Relaxed crystal structures

Ti3Tc2Ga (P4/mmm), relaxed in r2SCAN:
{"group": "P4/mmm", "cell": {"a": 3.158, "c": 9.069}, "sites": [["Ti", "1a", 0, 0, 0], ["Ti", "2g", 0, 0, 0.3245], ["Tc", "2h", 0.5, 0.5, 0.1722], ["Ga", "1d", 0.5, 0.5, 0.5]]}

Ti3Re2Al (P4/mmm), relaxed in r2SCAN:
{"group": "P4/mmm", "cell": {"a": 3.175, "c": 9.171}, "sites": [["Ti", "1a", 0, 0, 0], ["Ti", "2g", 0, 0, 0.3219], ["Re", "2h", 0.5, 0.5, 0.1716], ["Al", "1d", 0.5, 0.5, 0.5]]}

Ti3Tc2Tl (P4/mmm), relaxed in r2SCAN:
{"group": "P4/mmm", "cell": {"a": 3.192, "c": 9.654}, "sites": [["Ti", "1a", 0, 0, 0], ["Ti", "2g", 0, 0, 0.3002], ["Tc", "2h", 0.5, 0.5, 0.1616], ["Tl", "1d", 0.5, 0.5, 0.5]]}

Ti3Re2Tl (P4/mmm), relaxed in r2SCAN:
{"group": "P4/mmm", "cell": {"a": 3.201, "c": 9.67}, "sites": [["Ti", "1a", 0, 0, 0], ["Ti", "2g", 0, 0, 0.3019], ["Re", "2h", 0.5, 0.5, 0.1617], ["Tl", "1d", 0.5, 0.5, 0.5]]}

Ti3Tc2In (P4/mmm), relaxed in r2SCAN:
{"group": "P4/mmm", "cell": {"a": 3.182, "c": 9.605}, "sites": [["Ti", "1a", 0, 0, 0], ["Ti", "2g", 0, 0, 0.3023], ["Tc", "2h", 0.5, 0.5, 0.1632], ["In", "1d", 0.5, 0.5, 0.5]]}

Ti3Re2In (P4/mmm), relaxed in r2SCAN:
{"group": "P4/mmm", "cell": {"a": 3.195, "c": 9.594}, "sites": [["Ti", "1a", 0, 0, 0], ["Ti", "2g", 0, 0, 0.3046], ["Re", "2h", 0.5, 0.5, 0.1636], ["In", "1d", 0.5, 0.5, 0.5]]}
